Relaxed surfaces of MgSnAs2 (I-42d)

Miller indices refer to the conventional cell with roughly a = 6.1 Å, c = 11.9 Å. A slab's termination, or an adsorbate's site, needn't be the most stable one. Unless it was free, the lattice is the bulk crystal's, which may come from another functional.

A (110) slab (12 As, 6 Mg and 6 Sn atoms), relaxed in r2SCAN:
24
Lattice="7.3542 0 0 -2.3081 6.9826 0 0 0 25.0909" pbc="T T F"
As 3.645 2.659 6.797
As -1.141 6.198 7.044
Sn 3.462 0.314 7.614
Mg 5.925 3.611 7.607
Mg 2.635 3.369 9.142
As 2.641 5.998 9.29
Sn -2.254 6.925 9.299
As 0.147 2.563 9.378
As 3.808 2.575 11.39
Sn -1.071 3.434 11.535
As -1.035 6.058 11.469
Mg 1.442 6.919 11.476
Sn 2.606 3.434 13.556
As 2.642 6.058 13.622
Mg -2.235 6.919 13.615
As 0.131 2.575 13.701
As 3.824 2.563 15.712
As -1.036 5.998 15.801
Sn 1.423 6.925 15.792
Mg -1.042 3.369 15.949
Sn 7.139 0.314 17.477
Mg 2.248 3.611 17.484
As 2.536 6.198 18.047
As -0.032 2.659 18.294

A (001) slab (24 As, 12 Mg and 12 Sn atoms), relaxed in r2SCAN:
48
Lattice="6.0918 0 0 0 12.1835 0 0 0 32.2019" pbc="T T F"
As 4.005 2.244 7.068
As 2.131 3.854 7.073
Sn 0.018 3.049 8.563
Mg 3.355 0.48 8.848
Mg 2.761 5.655 8.828
Sn 5.352 8.37 8.841
As 1.517 7.634 10.049
As 4.659 10.646 9.961
As 1.418 1.498 10.197
As 4.716 4.637 10.179
Mg 3.047 9.194 11.534
Mg 3.085 3.047 11.57
Sn 0.094 6.129 11.699
Sn 0.019 12.076 11.658
As 4.578 1.475 13.087
As 1.6 4.563 13.138
As 4.592 7.679 13.096
As 1.565 10.597 13.157
Mg 0.023 3.016 14.562
Sn 3.113 6.108 14.602
Sn 3.067 12.175 14.626
Mg 0.022 9.129 14.653
As 1.532 1.523 16.101
As 4.617 4.55 16.072
As 1.585 7.615 16.101
As 4.617 10.679 16.13
Mg 0.022 6.101 17.549
Mg 0.023 0.03 17.639
Sn 3.067 3.055 17.576
Sn 3.113 9.121 17.6
As 1.565 4.632 19.045
As 4.578 1.571 19.115
As 4.592 7.551 19.106
As 1.6 10.667 19.064
Sn 0.019 3.153 20.544
Sn 0.094 9.101 20.503
Mg 3.085 -0.001 20.632
Mg 3.047 6.036 20.667
As 1.418 1.548 22.004
As 4.716 10.593 22.023
As 4.659 4.584 22.241
As 1.517 7.595 22.153
Mg 3.355 2.566 23.354
Sn 5.352 6.86 23.361
Mg 2.761 9.575 23.374
Sn 0.018 12.18 23.639
As 4.005 0.802 25.134
As 2.131 11.375 25.129

A (102) slab (20 As, 10 Mg and 10 Sn atoms), relaxed in r2SCAN:
40
Lattice="6.0918 0 0 0 17.0457 0 0 0 22.8429" pbc="T T F"
As 1.349 8.539 6.843
As 1.462 12.891 6.835
As 1.442 4.184 7.033
As 1.58 17.042 6.974
Mg 2.725 6.473 7.486
Mg 2.69 10.649 7.473
Sn 2.745 14.826 7.711
Sn 2.783 2.112 7.773
Sn 0.179 8.53 9.117
As 4.66 6.426 9.227
As 4.707 10.656 9.157
Mg 0.201 12.762 9.18
Sn 0.073 4.309 9.28
Mg 0.136 16.988 9.262
As 4.735 2.098 9.414
As 4.708 14.878 9.389
Mg 3.112 6.394 11.331
Sn 3.187 10.624 11.297
As 1.605 4.215 11.421
As 1.591 8.526 11.382
As 1.623 12.738 11.421
Mg 3.112 2.037 11.512
Sn 3.187 14.852 11.545
As 1.591 16.95 11.461
As 4.735 6.332 13.428
As 4.708 10.598 13.454
As 4.66 2.004 13.616
Sn 0.073 4.122 13.562
Mg 0.136 8.487 13.581
Mg 0.201 12.714 13.663
As 4.707 14.82 13.686
Sn 0.179 16.946 13.726
Sn 2.783 6.318 15.07
Sn 2.745 10.649 15.132
Mg 2.725 1.957 15.357
Mg 2.69 14.826 15.37
As 1.442 4.246 15.81
As 1.58 8.434 15.869
As 1.462 12.585 16.008
As 1.349 16.937 15.999

A (100) slab (16 As, 8 Mg and 8 Sn atoms), relaxed in r2SCAN:
32
Lattice="6.0918 0 0 0 11.9213 0 0 0 26.5035" pbc="T T F"
As 5.021 11.307 7.136
As 0.73 1.072 7.231
Sn 2.967 0.187 8.727
Sn 5.6 3.072 8.655
Mg 5.76 9.489 8.861
Mg 3.603 5.185 9.148
As 1.417 4.273 10.138
As 4.64 7.412 10.08
As 1.646 10.357 10.204
As 4.408 1.551 10.432
Mg 6.064 11.871 11.64
Sn 0.098 5.923 11.672
Sn 3.111 8.853 11.726
Mg 2.896 2.991 11.884
As 4.574 4.483 13.244
As 1.62 7.35 13.217
As 1.425 1.39 13.286
As 4.563 10.444 13.26
Mg 0.149 8.951 14.62
Sn 6.027 2.893 14.778
Sn 2.948 11.883 14.832
Mg 3.074 5.911 14.863
As 4.729 7.511 16.071
As 1.4 4.396 16.3
As 4.498 1.452 16.423
As 1.629 10.234 16.366
Mg 5.534 11.146 17.356
Mg 3.378 3.528 17.643
Sn 0.079 6.148 17.776
Sn 3.538 9.032 17.849
As 2.316 7.033 19.272
As 4.117 5.347 19.368

A (103) slab (32 As, 16 Mg and 16 Sn atoms), relaxed in r2SCAN with the first 22 atoms held:
64
Lattice="6.0918 0 0 0 21.8198 0 0 0 27.633" pbc="T T F"
Mg 3.046 8.142 11.736
Mg 0 19.051 11.736
As 1.521 10.231 12.152
As 4.567 21.141 12.152
Mg 0 1.411 12.568
Mg 3.046 12.321 12.568
As 4.569 3.502 12.984
As 1.523 14.412 12.984
Sn 0 5.59 13.4
Sn 3.046 16.5 13.4
As 4.57 7.68 13.816
As 1.524 18.59 13.816
Sn 0 9.77 14.233
Sn 3.046 20.68 14.233
As 1.523 0.948 14.649
As 4.569 11.858 14.649
Mg 3.046 3.039 15.065
Mg 0 13.949 15.065
As 1.521 5.129 15.481
As 4.567 16.039 15.481
Mg 3.046 7.219 15.897
Mg 0 18.129 15.897
As 2.44 6.077 7.485
As 1.51 10.767 7.825
As 4.342 0.175 7.885
Sn 2.882 8.559 8.24
Sn 5.301 19.562 8.325
As 1.281 15.216 8.514
Mg 5.526 2.29 8.697
As 4.204 4.746 8.664
Mg 2.675 13.034 8.738
Mg 0.197 6.288 9.136
Mg 2.742 17.118 9.457
As 1.506 19.489 9.566
As 4.877 8.427 9.812
Sn 0.054 10.692 10.038
Sn 2.947 21.648 10.055
As 1.433 1.991 10.433
As 4.603 12.752 10.458
Sn 0.104 14.859 10.776
Sn 3.026 4.048 10.937
As 4.597 16.93 11.297
As 1.489 6.081 11.354
As 1.551 9.34 16.336
As 4.535 20.189 16.279
Sn 6.072 0.402 16.696
Sn 3.15 11.411 16.857
As 4.479 2.459 17.2
As 1.557 13.518 17.175
Sn 5.993 4.622 17.578
Sn 3.1 15.578 17.595
As 1.831 17.843 17.821
As 4.552 6.781 18.067
Mg 5.788 9.153 18.176
Mg 3.243 19.982 18.497
Mg 2.48 2.161 18.936
Mg 5.721 13.236 18.895
As 1.158 21.524 18.969
As 4.327 11.055 19.119
Sn 2.255 6.708 19.308
Sn 5.928 17.711 19.393
As 1.296 4.275 19.748
As 4.556 15.503 19.808
As 5.486 20.194 20.148

A (211) slab (16 As, 8 Mg and 8 Sn atoms), relaxed in r2SCAN with the first 12 atoms held:
32
Lattice="7.3542 0 0 -0.2149 11.3251 0 0 0 24.6102" pbc="T T F"
Mg 5.985 5.639 10.48
As 3.515 6.446 10.813
Mg 4.831 1.591 11.144
As 2.361 2.399 11.475
Sn 3.462 8.867 11.808
As 0.994 9.674 12.138
Sn 2.308 4.819 12.472
As 7.194 5.625 12.804
Mg 1.154 0.771 13.136
As 6.038 1.579 13.469
Mg 7.139 8.048 13.8
As 4.669 8.857 14.131
Sn 4.989 4.222 7.248
As 2.363 3.973 7.339
As 0.89 0.057 7.97
Mg 3.055 10.859 8.498
As 6.92 7.222 8.585
Mg 1.831 6.077 8.778
Sn 1.135 2.479 9.111
As 5.976 3.177 9.463
Sn -0.115 9.505 9.707
As 4.803 10.462 10.241
Sn 5.984 3.918 14.57
As 3.463 4.878 14.875
Sn 4.726 11.303 15.11
As 2.52 0.821 15.442
Mg 2.936 7.423 15.4
Mg 1.859 3.204 16.083
As 0.62 7.993 16.398
Sn 0.694 10.485 16.487
As 6.777 3.142 17.041
As 6.28 0.732 17.337

A (101) slab (24 As, 12 Mg and 12 Sn atoms), relaxed in r2SCAN with the first 24 atoms held:
48
Lattice="7.3542 0 0 -2.3081 11.0894 0 0 0 31.2718" pbc="T T F"
Mg 4.831 1.148 11.906
Mg 0 6.693 11.906
As 3.624 3.372 12.585
As -1.207 8.917 12.585
Mg 1.154 2.821 13.263
Mg 3.677 8.366 13.263
As -0.054 5.044 13.942
As 2.469 10.589 13.942
Sn 4.831 4.494 14.619
Sn 0 10.039 14.619
As 1.1 1.171 15.297
As 3.623 6.716 15.297
Sn 5.985 0.623 15.975
Sn 1.154 6.168 15.975
As 4.778 2.845 16.652
As -0.053 8.39 16.652
Mg 2.308 2.296 17.331
Mg 4.831 7.841 17.331
As 1.101 4.52 18.009
As 3.624 10.065 18.009
Mg 5.985 3.969 18.687
Mg 1.154 9.514 18.687
As 2.254 0.648 19.367
As 4.777 6.192 19.367
As 1.748 6.955 7.473
Mg -0.706 7.497 8.248
As 2.324 4.718 8.256
As 5.074 9.556 8.383
Sn 2.691 8.772 9.258
Sn 0.303 3.656 9.643
As 3.775 0.015 9.655
As 6.015 5.59 9.875
Sn -0.938 10.477 10.441
Sn 3.571 5.106 10.639
As 0.028 1.617 11.17
As 2.454 7.285 11.377
Sn 2.326 5.591 20.049
Sn 7.179 0.099 20.059
As 5.853 2.287 20.692
As 1.048 7.822 20.746
Sn -1.472 7.372 21.488
Sn 3.504 1.356 21.577
As 2.234 3.738 22.034
Mg 2.347 9.616 22.069
As 4.923 9.725 22.252
Mg -0.331 3.89 22.351
Mg 3.951 5.075 23.248
As -1.153 5.965 23.68
